Relaxed crystal structures

KGdCu2F8 (I422), relaxed in r2SCAN:
{"group": "I422", "cell": {"a": 5.674, "c": 10.338}, "sites": [["K", "2a", 0, 0, 0], ["Gd", "2b", 0, 0, 0.5], ["Cu", "4d", 0, 0.5, 0.25], ["F", "16k", 0.1454, 0.3078, 0.6242]]}

RbCuF3 (C2/c), relaxed in r2SCAN:
{"group": "C2/c", "cell": {"a": 5.998, "b": 10.102, "c": 5.44, "beta": 87.18}, "sites": [["Cu", "4a", 0, 0, 0], ["Rb", "4e", 0, 0.3362, 0.25], ["F", "4e", 0, 0.8602, 0.25], ["F", "8f", 0.2283, 0.0808, 0.169]]}

Li4CuF6 (C2/m), relaxed in r2SCAN:
{"group": "C2/m", "cell": {"a": 13.312, "b": 2.845, "c": 5.617, "beta": 102.14}, "sites": [["Cu", "2a", 0, 0, 0], ["Li", "4i", 0.6709, 0, 0.3537], ["Li", "4i", 0.6747, 0, 0.8225], ["F", "4i", 0.5029, 0, 0.2308], ["F", "4i", 0.1701, 0, 0.0824], ["F", "4i", 0.1777, 0, 0.5915]]}

K4CuF6 (P-1), relaxed in r2SCAN:
{"group": "P-1", "cell": {"a": 3.517, "b": 8.871, "c": 6.417, "alpha": 105.61, "beta": 92.08, "gamma": 81.88}, "sites": [["Cu", "1a", 0, 0, 0], ["K", "2i", 0.7496, 0.3754, 0.2478], ["K", "2i", 0.5887, 0.8189, 0.3691], ["F", "2i", 0.2962, 0.1692, 0.0235], ["F", "2i", -0.0324, 0.0518, 0.3037], ["F", "2i", 0.175, 0.5969, 0.3344]]}

CuSbF7 (Imma), relaxed in r2SCAN:
{"group": "Imma", "cell": {"a": 7.037, "b": 11.229, "c": 7.145}, "sites": [["Cu", "4c", 0.25, 0.25, 0.25], ["Sb", "4b", 0, 0, 0.5], ["F", "4e", 0, 0.25, 0.174], ["F", "8h", 0, 0.461, 0.7533], ["F", "16j", 0.1912, 0.3819, 0.454]]}

Na4CuF6 (P-1), relaxed in HSE06:
{"group": "P-1", "cell": {"a": 3.283, "b": 6.763, "c": 7.06, "alpha": 102.71, "beta": 103.03, "gamma": 90.71}, "sites": [["Cu", "1a", 0, 0, 0], ["Na", "2i", 0.6544, 0.3628, 0.3108], ["Na", "2i", 0.6692, 0.8192, 0.3293], ["F", "2i", 0.411, 0.1962, -0.0033], ["F", "2i", 0.1486, 0.072, 0.2956], ["F", "2i", 0.1814, 0.6033, 0.3592]]}
